Relaxed point defects in La3Sc5O12 (Ia-3d)

Each is one defect in a periodic cell, named by the atoms that it adds and removes. Nearby atoms may have rearranged, and its site needn't be the most stable one. Unless it was free, the lattice is the bulk crystal's, which may come from another functional.

Sc in place of one O atom (La12O47Sc21, charge +1, atomic moments summing to 1.3 μB), loosely relaxed in r2SCAN:
80
Lattice="6.5796 6.5796 -6.5796 6.5796 6.5796 6.5796 6.5796 -6.5796 -6.5796" pbc="T T T"
Sc 13.116 -0.011 -13.095
O 12.812 0.769 -11.146
Sc 11.499 -0.01 -9.904
Sc 9.937 3.201 -9.827
O 14.542 2.579 -9.459
O 10.248 1.254 -9.049
Sc 13.276 3.194 -8.093
O 9.082 3.671 -7.924
O 8.495 -0.364 -7.35
O 7.349 -4.656 -6.944
O 13.831 4.677 -6.897
Sc 9.847 -1.641 -6.662
La 16.444 4.919 -6.633
Sc 9.795 4.979 -6.632
Sc 6.576 -0.099 -6.525
La 9.703 1.642 -6.536
O 12.992 1.924 -6.501
O 7.302 1.943 -6.185
O 11.151 -0.31 -5.931
O 15.096 6.967 -5.854
O 8.528 6.227 -5.813
O 9.113 -2.857 -5.306
O 10.447 3.641 -5.325
La 6.573 -3.323 -4.885
Sc 6.541 3.26 -4.911
La 12.761 3.749 -4.853
O 6.905 -0.786 -4.55
O 12.76 6.112 -4.554
O 10.186 7.976 -4.121
O 9.488 1.309 -4.046
O 16.741 5.3 -4.044
O 5.253 2.525 -3.588
O 7.843 3.994 -3.623
O 14.453 9.071 -3.581
Sc 9.892 -3.193 -3.362
Sc 16.465 3.331 -3.375
La 4.916 0.011 -3.346
Sc 8.204 0.01 -3.295
La 11.516 0.026 -3.267
Sc 9.776 3.271 -3.255
La 8.222 6.574 -3.285
La 14.798 6.587 -3.305
Sc 11.403 6.718 -3.219
O 14.421 4.08 -3.037
O 11.79 2.575 -2.931
O 5.308 -2.751 -2.788
O 10.214 5.236 -2.673
O 9.53 -1.247 -2.602
O 6.913 0.74 -1.987
O 6.212 5.847 -2.016
La 6.569 3.217 -1.657
Sc 13.216 3.215 -1.677
O 12.415 7.447 -1.681
La 13.145 9.909 -1.635
O 10.724 9.766 -1.48
O 3.902 3.568 -1.375
O 9.137 2.91 -1.317
O 4.523 -0.282 -0.766
O 11.172 0.356 -0.697
Sc 10.436 8.094 -0.479
O 12.485 4.521 -0.369
O 8.633 6.965 -0.435
Sc 6.512 6.363 -0.072
Sc 6.564 0.091 -0.036
Sc 9.86 1.631 0.01
La 3.265 1.67 0.111
La 9.875 4.895 0.056
O 5.818 2.017 0.337
O 7.325 4.501 0.255
O 12.413 11.193 0.45
O 11.244 6.793 0.821
O 9.656 9.416 1.051
O 10.615 2.869 1.353
Sc 8.246 8.065 1.358
Sc 6.626 3.267 1.646
O 9.601 5.119 2.581
O 5.282 4.064 2.816
O 9.222 7.907 3.363
Sc 8.296 6.182 3.594
O 6.769 5.759 4.722

Sc in place of one O atom (La12O47Sc21, charge +3), loosely relaxed in r2SCAN:
80
Lattice="6.5796 6.5796 -6.5796 6.5796 6.5796 6.5796 6.5796 -6.5796 -6.5796" pbc="T T T"
O 12.754 0.755 -11.184
Sc 11.477 0.031 -9.867
O 14.478 2.564 -9.541
O 10.186 1.356 -9.132
Sc 13.161 3.28 -8.249
O 9.135 4.049 -7.997
O 8.465 -0.321 -7.382
O 7.284 -4.631 -6.941
O 12.423 1.982 -6.943
O 13.838 4.613 -6.928
Sc 13.107 -0.02 -6.682
Sc 9.815 -1.599 -6.643
La 9.86 1.648 -6.589
La 16.407 4.904 -6.595
Sc 6.556 -0.018 -6.519
Sc 19.58 6.598 -6.537
Sc 9.986 4.965 -6.432
O 7.306 2 -6.287
O 8.527 6.241 -6.08
O 11.158 -0.31 -5.938
O 15.09 6.928 -5.81
O 9.096 -2.88 -5.326
O 10.646 3.581 -5.245
La 6.567 -3.283 -4.967
La 13.065 3.369 -4.972
Sc 6.573 3.274 -4.939
O 6.956 -0.707 -4.595
O 12.758 5.909 -4.577
O 9.546 1.331 -4.088
O 10.159 7.889 -4.056
O 16.76 5.284 -4.013
O 7.923 4.029 -3.715
O 5.306 2.545 -3.585
O 14.405 9.094 -3.549
Sc 9.838 -3.183 -3.375
La 8.173 6.56 -3.423
La 11.572 -0.001 -3.325
Sc 8.274 0.055 -3.308
Sc 9.87 3.248 -3.301
Sc 3.343 3.309 -3.314
La 14.804 6.535 -3.337
Sc 11.441 6.612 -3.277
La 5.069 -0.034 -3.245
O 14.494 3.997 -3.054
O 5.237 -2.575 -2.966
O 11.86 2.558 -2.95
O 9.533 -1.259 -2.639
O 10.144 5.292 -2.608
O 6.277 5.901 -2.058
O 6.977 0.721 -1.946
La 6.602 3.279 -1.659
Sc 13.221 3.253 -1.696
La 13.045 9.899 -1.652
O 12.147 7.441 -1.612
O 9.133 2.898 -1.363
O 10.607 9.769 -1.437
O 3.949 3.635 -1.337
O 4.528 -0.283 -0.781
O 11.101 0.341 -0.706
O 12.463 4.598 -0.408
O 8.647 6.987 -0.394
Sc 10.319 8.122 -0.443
La 9.901 4.854 -0.129
Sc 6.585 0.044 0.012
Sc 9.803 1.624 -0.004
La 3.319 1.729 0.073
O 7.315 4.607 0.26
O 5.865 2.008 0.358
O 12.362 11.186 0.429
O 11.081 6.861 0.936
O 9.414 9.222 1.207
O 10.504 2.972 1.291
Sc 6.633 3.336 1.631
Sc 8.882 7.31 1.822
O 9.318 5.355 2.619
O 5.246 4.036 2.824
Sc 9.847 3.272 3.242
O 9.366 7.821 3.783
Sc 8.618 5.987 4.405
O 6.736 5.779 4.674

Sc in place of one O atom (La12O47Sc21, charge +5), relaxed in r2SCAN:
80
Lattice="6.5796 6.5796 -6.5796 6.5796 6.5796 6.5796 6.5796 -6.5796 -6.5796" pbc="T T T"
O 12.772 0.764 -11.192
Sc 11.495 0.054 -9.866
O 14.407 2.678 -9.519
O 10.445 1.513 -8.994
Sc 13.026 3.278 -8.335
O 9.156 4.03 -7.927
O 8.374 -0.302 -7.457
O 13.698 4.514 -6.979
O 7.284 -4.577 -6.934
Sc 9.785 -1.557 -6.726
La 9.576 1.681 -6.602
La 16.422 4.938 -6.648
Sc 10.037 4.957 -6.371
O 7.206 2.019 -6.313
O 8.531 6.251 -6.156
O 11.128 -0.196 -6.147
O 15.062 6.906 -5.883
O 10.825 3.425 -5.422
O 9.098 -2.812 -5.35
La 6.568 -3.244 -4.999
O 13.424 0.922 -4.954
Sc 6.532 3.337 -4.979
La 13.188 3.4 -4.882
O 6.929 -0.663 -4.641
O 12.761 5.915 -4.592
O 9.521 1.339 -4.124
O 10.111 7.931 -4.072
O 16.747 5.327 -4.015
O 7.97 4.037 -3.826
O 5.295 2.586 -3.618
La 8.178 6.536 -3.466
O 14.434 9.029 -3.504
Sc 9.832 -3.129 -3.404
La 11.603 0.082 -3.402
Sc 9.899 3.239 -3.352
La 14.801 6.547 -3.389
La 5.043 0.014 -3.292
Sc 8.263 0.048 -3.338
Sc 3.343 3.323 -3.326
Sc 11.431 6.669 -3.306
O 5.24 -2.482 -3.016
O 11.877 2.583 -2.953
O 14.488 4.032 -3.03
O 9.572 -1.212 -2.657
O 10.177 5.276 -2.728
Sc 2.117 -0.573 -2.051
O 6.308 5.917 -2.063
O 6.957 0.718 -1.977
La 6.62 3.194 -1.703
Sc 13.199 3.297 -1.674
La 12.992 9.971 -1.682
O 12.041 7.464 -1.601
O 10.578 9.784 -1.465
O 9.144 2.906 -1.434
O 3.966 3.653 -1.361
O 4.475 -0.291 -0.827
O 11.102 0.382 -0.74
O 8.595 6.954 -0.48
Sc 10.238 8.152 -0.453
O 12.394 4.622 -0.411
La 9.933 4.856 -0.196
Sc 6.569 6.296 -0.078
Sc 6.543 0.015 -0.037
Sc 12.996 0.068 0.006
Sc 9.783 1.636 -0.038
Sc 13.053 6.582 0.026
La 3.299 1.768 0.068
O 5.849 1.96 0.327
O 7.327 4.508 0.286
O 12.331 11.234 0.362
O 10.977 6.879 0.941
O 9.328 9.237 1.202
O 10.448 2.987 1.282
Sc 6.64 3.213 1.642
Sc 8.816 7.298 1.822
O 9.254 5.369 2.684
O 5.268 4.038 2.771
Sc 9.835 3.322 3.24
O 9.338 7.847 3.764
O 6.788 5.863 4.607

Sc in place of one O atom (La12O47Sc21, charge -1, atomic moments summing to 1.4 μB), loosely relaxed in r2SCAN:
80
Lattice="6.5796 6.5796 -6.5796 6.5796 6.5796 6.5796 6.5796 -6.5796 -6.5796" pbc="T T T"
O 12.797 0.753 -11.173
Sc 11.499 -0.063 -9.927
Sc 9.894 3.228 -9.826
O 14.511 2.619 -9.488
O 10.26 1.247 -9.109
Sc 13.216 3.273 -8.152
O 9.127 3.58 -7.869
O 8.51 -0.331 -7.356
O 7.348 -4.636 -6.902
O 13.911 4.606 -6.846
Sc 9.805 -1.659 -6.65
O 12.692 1.928 -6.742
Sc 9.791 4.943 -6.602
La 16.487 4.902 -6.605
Sc 6.591 6.592 -6.564
Sc 6.589 -0.13 -6.516
La 9.737 1.631 -6.528
O 7.283 1.95 -6.19
O 11.079 -0.341 -5.859
O 15.146 6.965 -5.852
O 8.541 6.23 -5.817
Sc 14.638 1.655 -5.731
O 9.117 -2.912 -5.314
O 10.457 3.647 -5.268
La 6.571 -3.321 -4.932
Sc 6.507 3.259 -4.93
La 12.782 3.633 -4.798
O 6.977 -0.803 -4.569
O 12.789 6.03 -4.529
O 16.756 5.219 -4.054
O 10.215 7.974 -4.057
O 9.473 1.339 -4.025
O 5.266 2.484 -3.605
O 7.801 4 -3.64
O 14.443 9.067 -3.593
Sc 9.89 -3.196 -3.367
La 4.909 -0.074 -3.263
Sc 8.217 0.013 -3.286
La 14.831 6.544 -3.3
La 11.501 0.082 -3.236
Sc 9.734 3.313 -3.22
La 8.218 6.621 -3.246
Sc 11.43 6.682 -3.227
O 14.42 4.162 -2.97
O 5.277 -2.656 -2.857
O 11.688 2.652 -2.851
O 10.172 5.276 -2.688
O 9.52 -1.258 -2.586
O 3.046 1.218 -2.43
O 6.923 0.688 -1.953
O 6.21 5.835 -2.029
La 6.516 3.208 -1.684
Sc 13.233 3.178 -1.701
O 12.419 7.445 -1.678
La 13.204 10.006 -1.672
O 10.763 9.773 -1.487
O 3.951 3.636 -1.36
O 9.059 2.942 -1.287
O 11.194 0.372 -0.706
O 8.708 7.063 -0.723
O 4.641 -0.445 -0.637
Sc 10.577 8.083 -0.48
O 12.556 4.503 -0.372
Sc 6.6 0.022 0.001
La 3.293 1.629 0.003
Sc 9.872 1.668 -0.012
Sc 6.389 6.315 -0.018
La 9.702 4.985 0.19
O 5.818 1.946 0.329
O 7.224 4.47 0.272
O 12.455 11.214 0.384
O 11.262 6.721 0.837
O 9.743 9.33 1.062
O 10.567 2.916 1.353
Sc 6.581 3.209 1.641
O 9.516 5.174 2.704
O 5.29 4.079 2.817
Sc 9.795 9.718 3.213
Sc 8.229 6.638 3.27
O 6.916 5.874 4.62

Sc in place of one O atom (La12O47Sc21, charge -3), loosely relaxed in r2SCAN:
80
Lattice="6.5796 6.5796 -6.5796 6.5796 6.5796 6.5796 6.5796 -6.5796 -6.5796" pbc="T T T"
O 12.802 0.761 -11.173
Sc 11.481 -0.069 -9.948
Sc 9.923 3.266 -9.85
O 14.53 2.592 -9.469
O 10.246 1.271 -9.185
Sc 13.229 3.265 -8.135
O 9.188 3.591 -7.876
O 8.585 -0.278 -7.311
O 12.47 1.821 -6.984
O 7.347 -4.647 -6.916
O 13.92 4.714 -6.936
Sc 9.8 -1.68 -6.639
Sc 6.628 -0.055 -6.565
Sc 9.824 4.934 -6.578
La 16.447 4.921 -6.589
La 9.935 1.622 -6.533
Sc 6.58 6.577 -6.55
O 7.284 1.975 -6.209
O 11.104 -0.451 -5.828
O 8.539 6.21 -5.818
O 15.13 7.001 -5.844
Sc 14.318 1.641 -5.603
O 9.119 -2.938 -5.285
O 10.518 3.689 -5.227
La 6.593 -3.296 -4.935
Sc 6.533 3.265 -4.93
La 12.924 3.641 -4.81
O 6.997 -0.765 -4.594
O 12.732 6.039 -4.549
O 16.755 5.223 -4.086
O 9.485 1.327 -4.04
O 10.217 7.933 -4.047
O 5.232 2.503 -3.661
O 7.833 3.989 -3.645
O 14.494 9.149 -3.623
Sc 9.91 -3.231 -3.339
La 4.94 -0.053 -3.296
Sc 8.24 0.001 -3.282
La 11.534 0.115 -3.282
Sc 16.298 3.165 -3.347
La 14.791 6.612 -3.271
Sc 9.774 3.297 -3.233
La 8.195 6.621 -3.209
Sc 11.425 6.647 -3.184
O 5.318 -2.627 -2.887
O 14.468 4.248 -2.881
O 11.657 2.601 -2.757
O 9.54 -1.283 -2.584
O 10.145 5.261 -2.581
O 3.072 1.214 -2.443
O 6.158 5.739 -2.064
O 6.919 0.714 -1.981
O 12.72 7.377 -1.869
La 6.503 3.222 -1.691
Sc 13.234 3.182 -1.713
La 13.212 9.933 -1.654
O 3.943 3.606 -1.35
O 10.75 9.672 -1.432
O 9.066 2.903 -1.305
O 4.632 -0.42 -0.658
O 11.185 0.345 -0.678
O 8.512 7.047 -0.621
O 12.592 4.539 -0.382
Sc 10.29 8.141 -0.294
Sc 6.42 6.297 -0.074
Sc 6.589 0.039 0
La 3.299 1.619 0.02
Sc 9.883 1.671 -0.007
La 9.754 4.974 0.054
O 5.814 1.972 0.334
O 7.291 4.445 0.254
O 12.438 11.201 0.392
O 11.275 6.787 0.779
O 9.493 9.345 1.14
O 10.601 2.959 1.312
Sc 6.597 3.243 1.635
O 9.549 5.222 2.667
O 5.299 4.018 2.871
Sc 8.25 6.591 3.377
O 6.924 5.835 4.659

Sc in place of one O atom (La12O47Sc21, charge +2, atomic moments summing to 0.8 μB), loosely relaxed in r2SCAN:
80
Lattice="6.5796 6.5796 -6.5796 6.5796 6.5796 6.5796 6.5796 -6.5796 -6.5796" pbc="T T T"
O 12.762 0.759 -11.174
Sc 11.48 0.026 -9.868
O 14.481 2.559 -9.54
O 10.19 1.344 -9.13
Sc 13.169 3.28 -8.246
O 9.112 4.004 -8.02
O 8.467 -0.322 -7.38
O 7.268 -4.629 -6.947
O 12.422 1.985 -6.947
O 13.844 4.614 -6.927
Sc 13.112 -0.02 -6.679
Sc 9.817 -1.598 -6.636
La 9.861 1.655 -6.601
La 16.409 4.904 -6.589
Sc 6.554 -0.012 -6.52
Sc 9.934 4.967 -6.48
Sc 19.58 6.59 -6.529
O 7.315 1.999 -6.28
O 8.513 6.258 -6.048
O 11.157 -0.308 -5.933
O 15.086 6.927 -5.812
O 9.096 -2.893 -5.333
O 10.629 3.604 -5.267
La 6.57 -3.288 -4.967
La 13.064 3.375 -4.977
Sc 6.583 3.276 -4.937
O 6.965 -0.71 -4.597
O 12.77 5.921 -4.562
O 9.54 1.342 -4.09
O 10.165 7.894 -4.064
O 16.757 5.291 -4.015
O 7.926 4.039 -3.712
O 5.319 2.555 -3.589
O 14.404 9.086 -3.564
Sc 9.842 -3.191 -3.374
La 8.184 6.571 -3.408
La 11.578 -0.002 -3.312
Sc 8.274 0.059 -3.309
Sc 3.341 3.291 -3.321
Sc 9.871 3.26 -3.312
La 14.81 6.537 -3.333
Sc 11.443 6.622 -3.271
La 5.054 -0.038 -3.247
O 5.253 -2.587 -2.964
O 11.854 2.565 -2.959
O 14.492 3.991 -3.043
O 2.873 1.26 -2.74
O 9.524 -1.264 -2.643
O 10.155 5.291 -2.607
O 6.279 5.894 -2.062
O 6.981 0.723 -1.943
La 6.604 3.285 -1.659
Sc 13.21 3.257 -1.698
O 12.17 7.445 -1.617
La 13.045 9.894 -1.649
O 9.134 2.909 -1.369
O 10.603 9.76 -1.437
O 3.965 3.655 -1.334
O 4.546 -0.302 -0.762
O 11.093 0.346 -0.693
O 12.464 4.601 -0.406
O 8.639 6.974 -0.417
Sc 10.279 8.145 -0.374
La 9.912 4.86 -0.112
Sc 6.577 0.04 0.015
Sc 9.792 1.627 -0.009
La 3.314 1.72 0.038
O 7.315 4.603 0.264
O 5.861 2.008 0.35
O 12.349 11.182 0.45
O 11.1 6.865 0.939
O 9.393 9.264 1.223
O 10.524 2.949 1.282
Sc 6.628 3.33 1.629
Sc 8.853 7.275 1.838
O 9.41 5.309 2.58
O 5.243 4.029 2.821
Sc 9.849 3.286 3.238
Sc 8.555 6.029 4.302
O 6.68 5.748 4.713

Sc in place of one O atom (La12O47Sc21, charge +4, atomic moments summing to 0.4 μB), loosely relaxed in r2SCAN:
80
Lattice="6.5796 6.5796 -6.5796 6.5796 6.5796 6.5796 6.5796 -6.5796 -6.5796" pbc="T T T"
O 12.759 0.751 -11.204
Sc 11.475 0.038 -9.88
O 14.459 2.621 -9.567
O 10.191 1.369 -9.132
Sc 13.16 3.322 -8.303
O 9.173 4.011 -7.935
O 8.381 -0.314 -7.427
O 7.269 -4.584 -6.941
O 13.809 4.591 -6.936
Sc 9.788 -1.561 -6.714
La 9.65 1.683 -6.63
La 16.403 4.942 -6.638
Sc 10.04 4.963 -6.381
O 7.247 2.014 -6.308
O 8.534 6.247 -6.187
O 11.12 -0.201 -6.122
O 15.069 6.947 -5.857
O 9.103 -2.829 -5.36
O 10.747 3.483 -5.326
La 6.551 -3.26 -4.99
Sc 6.547 3.323 -4.977
O 13.44 0.885 -4.859
La 13.141 3.365 -4.919
O 6.93 -0.693 -4.624
O 12.732 5.919 -4.609
O 9.524 1.34 -4.122
O 10.137 7.916 -4.091
O 16.755 5.3 -4.041
O 7.951 4.049 -3.801
O 5.3 2.572 -3.621
La 8.174 6.564 -3.456
O 14.384 9.082 -3.536
Sc 9.829 -3.143 -3.41
La 11.595 0.064 -3.401
La 14.803 6.56 -3.382
La 5.051 -0.005 -3.276
Sc 8.26 0.058 -3.339
Sc 9.885 3.25 -3.345
Sc 11.433 6.654 -3.3
O 14.485 4.014 -3.063
O 5.227 -2.563 -2.979
O 11.858 2.584 -2.934
O 9.545 -1.225 -2.661
O 10.155 5.293 -2.688
Sc 2.111 -0.593 -2.058
O 6.29 5.882 -2.087
O 6.963 0.724 -1.975
La 6.609 3.253 -1.701
Sc 13.207 3.3 -1.689
La 12.994 9.948 -1.686
O 12.074 7.463 -1.603
O 10.573 9.785 -1.462
O 9.122 2.918 -1.41
O 3.948 3.654 -1.372
O 4.502 -0.292 -0.824
O 11.097 0.369 -0.741
O 8.632 6.97 -0.458
O 12.406 4.623 -0.416
Sc 10.269 8.155 -0.433
La 9.92 4.87 -0.19
Sc 6.545 6.449 -0.121
Sc 6.561 0.041 -0.022
Sc 12.993 0.057 -0.002
Sc 9.794 1.646 -0.038
La 3.309 1.762 0.049
Sc 13.074 6.576 0.04
O 5.851 2.002 0.316
O 7.296 4.602 0.27
O 12.342 11.219 0.364
O 11.015 6.871 0.946
O 9.352 9.217 1.205
O 10.472 2.995 1.273
Sc 6.626 3.29 1.616
Sc 8.82 7.282 1.827
O 9.269 5.354 2.681
O 5.25 4.06 2.778
Sc 9.829 3.292 3.231
Sc 9.918 9.893 3.238
O 9.353 7.829 3.776
O 6.785 5.844 4.605

Sc in place of one O atom (La12O47Sc21, charge +6, atomic moments summing to 0.9 μB), loosely relaxed in r2SCAN:
80
Lattice="6.5796 6.5796 -6.5796 6.5796 6.5796 6.5796 6.5796 -6.5796 -6.5796" pbc="T T T"
O 12.76 0.8 -11.18
Sc 9.888 -3.236 -9.879
Sc 11.451 0.048 -9.927
Sc 9.867 3.262 -9.865
O 14.495 2.651 -9.438
O 10.262 1.376 -9.019
Sc 13.174 3.159 -8.151
O 9.052 4.013 -7.977
O 8.389 -0.324 -7.373
O 7.366 -4.611 -6.893
O 13.738 4.596 -6.949
Sc 9.787 -1.587 -6.674
La 16.462 4.901 -6.587
La 9.586 1.657 -6.524
Sc 9.92 4.96 -6.457
O 7.219 1.989 -6.274
O 11.136 -0.218 -6.044
O 13.558 1.487 -6.024
O 8.525 6.215 -5.854
O 15.099 6.93 -5.846
O 10.721 3.52 -5.366
O 9.098 -2.803 -5.285
La 6.573 -3.278 -4.899
Sc 6.499 3.289 -4.94
La 13.079 3.578 -4.839
O 6.89 -0.705 -4.609
O 12.745 5.956 -4.637
O 9.506 1.317 -4.074
O 16.717 5.306 -4.027
O 10.142 7.953 -3.953
O 7.918 3.949 -3.721
O 5.246 2.525 -3.575
O 14.431 9.061 -3.536
Sc 9.863 -3.121 -3.375
La 8.174 6.498 -3.441
La 5.036 0.018 -3.334
Sc 8.234 0.019 -3.316
Sc 9.87 3.237 -3.305
Sc 11.432 6.622 -3.312
La 14.805 6.595 -3.289
La 11.51 0.024 -3.238
O 11.914 2.532 -2.972
O 14.446 4.092 -2.994
O 5.269 -2.664 -2.824
O 9.569 -1.198 -2.599
O 10.17 5.271 -2.636
O 6.219 5.844 -2.118
O 6.922 0.691 -1.969
La 6.607 3.141 -1.694
O 12.157 7.436 -1.657
La 13.104 10.014 -1.665
Sc 13.224 3.239 -1.634
O 10.698 9.837 -1.463
O 9.174 2.871 -1.364
O 3.917 3.609 -1.329
O 4.069 -0.213 -1.091
O 11.163 0.364 -0.737
Sc 10.381 8.127 -0.674
O 8.583 6.96 -0.589
O 12.404 4.568 -0.371
Sc 6.435 6.224 -0.205
La 9.924 4.802 -0.081
Sc 13.07 0.047 0.044
Sc 6.675 0.05 -0.006
Sc 9.86 1.615 0.004
Sc 13.075 6.53 0.038
La 3.274 1.744 0.162
O 5.825 1.927 0.347
O 7.31 4.517 0.286
O 12.392 11.242 0.414
O 10.961 6.921 0.854
O 9.507 9.291 1.085
O 10.519 2.961 1.338
Sc 6.615 3.22 1.643
Sc 8.89 7.47 1.587
O 9.308 5.399 2.543
O 5.283 4.1 2.783
O 9.099 7.939 3.522
Sc 8.746 6.074 4.33
O 6.833 5.907 4.615

Sc in place of one O atom (La12O47Sc21, charge -2, atomic moments summing to 0.9 μB), loosely relaxed in r2SCAN:
80
Lattice="6.5796 6.5796 -6.5796 6.5796 6.5796 6.5796 6.5796 -6.5796 -6.5796" pbc="T T T"
O 12.8 0.748 -11.183
Sc 11.483 -0.059 -9.943
Sc 9.919 3.257 -9.836
O 14.514 2.585 -9.484
O 10.244 1.269 -9.164
Sc 13.214 3.246 -8.147
O 9.177 3.583 -7.866
O 8.575 -0.281 -7.322
O 13.915 4.689 -6.951
O 7.358 -4.652 -6.916
O 12.467 1.825 -6.945
Sc 9.781 -1.681 -6.633
Sc 6.626 -0.067 -6.573
Sc 9.831 4.935 -6.587
La 16.457 4.931 -6.597
Sc 6.586 6.575 -6.565
La 9.909 1.627 -6.518
O 7.278 1.968 -6.219
O 15.138 6.986 -5.857
O 11.09 -0.455 -5.831
O 8.55 6.217 -5.815
Sc 14.292 1.609 -5.578
O 9.121 -2.953 -5.282
O 10.526 3.715 -5.209
La 6.592 -3.3 -4.937
Sc 6.557 3.275 -4.938
La 12.929 3.65 -4.814
O 6.991 -0.758 -4.598
O 12.739 6.028 -4.581
O 16.77 5.225 -4.078
O 9.482 1.352 -4.024
O 10.206 7.92 -3.993
O 5.238 2.515 -3.681
O 7.85 4.01 -3.644
O 14.49 9.145 -3.632
Sc 9.9 -3.228 -3.333
La 4.942 -0.049 -3.289
Sc 8.247 0.003 -3.29
La 11.543 0.121 -3.276
Sc 16.344 3.187 -3.326
La 8.194 6.611 -3.264
La 14.805 6.605 -3.281
Sc 9.791 3.321 -3.215
Sc 11.456 6.624 -3.218
O 5.312 -2.635 -2.889
O 14.479 4.217 -2.901
O 11.661 2.622 -2.752
O 9.543 -1.284 -2.58
O 10.145 5.313 -2.505
O 3.071 1.24 -2.45
O 6.197 5.757 -2.091
O 6.927 0.722 -1.991
O 12.717 7.35 -1.893
La 6.517 3.21 -1.701
Sc 13.24 3.182 -1.706
La 13.2 9.93 -1.661
O 10.726 9.636 -1.415
O 9.068 2.927 -1.29
O 3.965 3.625 -1.347
O 4.634 -0.414 -0.679
O 11.194 0.351 -0.686
O 8.544 7.059 -0.646
O 12.593 4.528 -0.37
Sc 10.244 8.164 -0.222
Sc 6.382 6.29 -0.084
Sc 6.597 0.034 -0.024
La 3.306 1.62 0.013
Sc 9.887 1.668 -0.015
La 9.736 4.958 0.112
O 7.278 4.449 0.229
O 5.818 1.966 0.335
O 12.442 11.197 0.382
O 11.259 6.777 0.747
O 9.423 9.388 1.161
O 10.587 2.952 1.319
Sc 6.592 3.248 1.631
O 9.566 5.214 2.673
O 5.29 4.002 2.875
Sc 8.259 6.585 3.374
O 6.924 5.825 4.651
